Relaxed structures from a DFT study of gaseous TaEt; name: ethyltantalum

They can include metastable forms and fragments. An ion may have rearranged or come apart. Learned potentials proposed many of the starting structures.

The neutral form of TaEt (2 C, 5 H and 1 Ta atoms, triplet), relaxed in ωB97X-D3(BJ):
8
pbc="F F F"
Ta 2.235 -0.861 -0.016
C -0.398 0.738 -0.013
C 0.15 -0.693 0.017
H -0.053 1.316 0.849
H -0.076 1.27 -0.912
H -1.492 0.751 0.001
H -0.196 -1.283 -0.849
H -0.17 -1.236 0.923

The cation of TaEt (2 C, 5 H and 1 Ta atoms, charge +1, quartet), relaxed in ωB97X-D3(BJ):
8
pbc="F F F"
Ta 1.872 -0.373 -0.719
C -0.31 0.654 0.035
C 0.038 -0.835 0.102
H -0.467 1.099 1.016
H 0.519 1.303 -0.401
H -1.148 0.866 -0.627
H -0.59 -1.473 -0.524
H 0.086 -1.241 1.116

The anion of TaEt (2 C, 5 H and 1 Ta atoms, charge -1, quartet), relaxed in ωB97X-D3(BJ):
8
pbc="F F F"
Ta 2.331 -0.933 -0.154
C -0.418 0.737 -0.002
C 0.162 -0.681 0.054
H -0.105 1.319 0.872
H -0.048 1.276 -0.883
H -1.518 0.772 -0.04
H -0.213 -1.277 -0.805
H -0.19 -1.213 0.956
